Relaxed surfaces of InLiAg14 (I4/mmm)

Miller indices refer to the conventional cell with roughly a = 8.2 Å, c = 8.2 Å. A slab's termination, or an adsorbate's site, needn't be the most stable one. Unless it was free, the lattice is the bulk crystal's, which may come from another functional.

A (111) slab (56 Ag, 4 In and 4 Li atoms), relaxed in r2SCAN:
64
Lattice="11.6265 0 0 5.8057 10.0732 0 0 0 21.5965" pbc="T T F"
In 17.43 10.072 7.009
Li 8.715 5.036 7.103
Ag 2.921 0.006 7.239
Ag 1.464 2.528 7.239
Ag 4.36 2.52 7.211
Ag 7.266 2.512 7.249
Ag 5.805 5.041 7.249
Ag 5.827 0.001 7.265
Ag 10.178 2.521 7.285
Ag 2.91 5.048 7.265
Ag 11.64 5.04 7.294
Ag 7.267 7.559 7.285
Ag 10.179 7.568 7.294
Ag 13.096 7.568 7.286
Ag 15.978 7.557 7.257
Ag 14.526 10.07 7.257
Ag 1.471 0.85 9.631
Ag 4.348 0.837 9.624
Ag 7.305 0.803 9.627
Ag 10.179 0.819 9.632
Ag 2.897 3.349 9.624
In 5.825 3.366 9.626
Ag 8.741 3.373 9.595
Ag 11.632 3.359 9.624
Ag 4.343 5.928 9.627
Ag 7.287 5.889 9.595
Ag 10.14 5.859 9.565
Ag 13.108 5.892 9.616
Ag 5.793 8.41 9.632
Ag 8.719 8.401 9.624
Ag 11.65 8.414 9.616
Li 14.533 8.398 9.574
Li 2.922 1.688 12.023
Ag 5.805 1.672 11.98
Ag 8.736 1.686 11.973
Ag 11.662 1.676 11.965
Ag 4.347 4.194 11.98
Ag 7.315 4.227 12.031
Ag 10.168 4.197 12.002
Ag 13.112 4.158 11.969
Ag 5.823 6.727 11.973
Ag 8.714 6.714 12.002
In 11.63 6.72 11.97
Ag 14.558 6.738 11.972
Ag 13.107 9.249 11.972
Ag 15.984 9.236 11.966
Ag 7.276 9.267 11.965
Ag 10.15 9.284 11.969
Ag 2.929 0.016 14.34
Ag 5.822 0.012 14.332
Ag 1.476 2.529 14.34
Ag 4.359 2.519 14.31
Ag 7.276 2.519 14.303
Ag 10.188 2.527 14.311
Ag 2.918 5.038 14.332
Ag 5.815 5.046 14.303
Ag 11.65 5.046 14.348
Ag 7.277 7.565 14.311
Ag 10.189 7.574 14.348
Ag 8.728 0.007 14.358
Ag 4.365 7.558 14.358
Ag 13.095 7.567 14.386
Li 8.74 5.05 14.494
In 0.024 0.014 14.588

A (111) slab with H2O added as an adsorbate (56 Ag, 2 H, 4 In, 4 Li and 1 O atoms), relaxed in r2SCAN with the first 32 atoms held:
67
Lattice="11.6265 0 0 5.8057 10.0732 0 0 0 21.5965" pbc="T T F"
In 17.43 10.072 5.759
Li 8.715 5.036 5.853
Ag 2.921 0.006 5.989
Ag 5.827 0.001 6.015
Ag 1.464 2.528 5.989
Ag 4.36 2.52 5.961
Ag 7.266 2.512 5.999
Ag 10.178 2.521 6.035
Ag 2.91 5.048 6.015
Ag 5.805 5.041 5.999
Ag 11.64 5.04 6.044
Ag 7.267 7.559 6.035
Ag 10.179 7.568 6.044
Ag 13.096 7.568 6.036
Ag 15.978 7.557 6.007
Ag 14.526 10.07 6.007
Ag 8.741 3.373 8.345
Ag 7.287 5.889 8.345
Ag 10.14 5.859 8.315
Li 14.533 8.398 8.324
Ag 1.471 0.85 8.381
Ag 4.348 0.837 8.374
Ag 7.305 0.803 8.377
Ag 10.179 0.819 8.382
Ag 2.897 3.349 8.374
In 5.825 3.366 8.376
Ag 11.632 3.359 8.374
Ag 4.343 5.928 8.377
Ag 13.108 5.892 8.366
Ag 5.793 8.41 8.382
Ag 8.719 8.401 8.374
Ag 11.65 8.414 8.366
Li 2.919 1.687 10.749
Ag 5.806 1.671 10.711
Ag 8.74 1.689 10.704
Ag 11.665 1.674 10.701
Ag 4.346 4.194 10.709
Ag 13.112 4.156 10.706
Ag 5.828 6.729 10.701
Ag 8.717 6.713 10.749
In 11.635 6.721 10.694
Ag 14.561 6.743 10.711
Ag 13.113 9.249 10.71
Ag 15.988 9.237 10.706
Ag 7.278 9.27 10.699
Ag 10.149 9.286 10.703
Ag 7.325 4.233 10.785
Ag 10.17 4.198 10.754
Ag 4.353 2.514 13.037
Ag 7.267 2.498 13.025
Ag 10.201 2.505 13.045
Ag 5.791 5.049 13.021
Ag 7.26 7.588 13.037
Ag 2.922 0.013 13.084
Ag 5.822 0.015 13.065
Ag 8.739 0.007 13.092
Ag 1.473 2.519 13.079
Ag 2.919 5.034 13.064
Ag 11.665 5.046 13.063
Ag 4.372 7.562 13.098
Ag 10.204 7.593 13.052
Ag 13.1 7.567 13.114
In 0.025 0.011 13.395
Li 8.727 5.01 13.448
O 8.652 5.399 15.343
H 7.819 5.781 15.645
H 9.339 6.018 15.62

A (111) slab with NH3 added as an adsorbate (56 Ag, 3 H, 4 In, 4 Li and 1 N atoms), relaxed in r2SCAN with the first 32 atoms held:
68
Lattice="11.6265 0 0 5.8057 10.0732 0 0 0 21.5965" pbc="T T F"
In 17.43 10.072 5.759
Li 8.715 5.036 5.853
Ag 2.921 0.006 5.989
Ag 5.827 0.001 6.015
Ag 1.464 2.528 5.989
Ag 4.36 2.52 5.961
Ag 7.266 2.512 5.999
Ag 10.178 2.521 6.035
Ag 2.91 5.048 6.015
Ag 5.805 5.041 5.999
Ag 11.64 5.04 6.044
Ag 7.267 7.559 6.035
Ag 10.179 7.568 6.044
Ag 13.096 7.568 6.036
Ag 15.978 7.557 6.007
Ag 14.526 10.07 6.007
Ag 8.741 3.373 8.345
Ag 7.287 5.889 8.345
Ag 10.14 5.859 8.315
Li 14.533 8.398 8.324
Ag 1.471 0.85 8.381
Ag 4.348 0.837 8.374
Ag 7.305 0.803 8.377
Ag 10.179 0.819 8.382
Ag 2.897 3.349 8.374
In 5.825 3.366 8.376
Ag 11.632 3.359 8.374
Ag 4.343 5.928 8.377
Ag 13.108 5.892 8.366
Ag 5.793 8.41 8.382
Ag 8.719 8.401 8.374
Ag 11.65 8.414 8.366
Li 2.919 1.686 10.749
Ag 5.804 1.67 10.709
Ag 8.74 1.688 10.702
Ag 11.666 1.675 10.699
Ag 4.346 4.194 10.709
Ag 13.113 4.155 10.705
Ag 5.827 6.729 10.702
In 11.633 6.722 10.696
Ag 14.561 6.743 10.71
Ag 13.113 9.248 10.71
Ag 15.987 9.238 10.707
Ag 7.276 9.271 10.699
Ag 10.148 9.285 10.705
Ag 7.324 4.232 10.785
Ag 10.168 4.198 10.753
Ag 8.715 6.713 10.753
Ag 4.353 2.515 13.038
Ag 7.265 2.492 13.02
Ag 10.199 2.502 13.041
Ag 5.788 5.05 13.021
Ag 7.261 7.586 13.04
Ag 2.918 0.016 13.082
Ag 5.819 0.014 13.065
Ag 8.736 0.008 13.097
Ag 1.471 2.52 13.082
Ag 2.918 5.034 13.065
Ag 11.668 5.043 13.057
Ag 4.37 7.564 13.097
Ag 10.196 7.59 13.058
Ag 13.097 7.568 13.112
In 0.022 0.012 13.394
Li 8.722 5.039 13.468
N 8.668 5.004 15.499
H 8.538 4.067 15.866
H 9.531 5.36 15.897
H 7.915 5.573 15.871
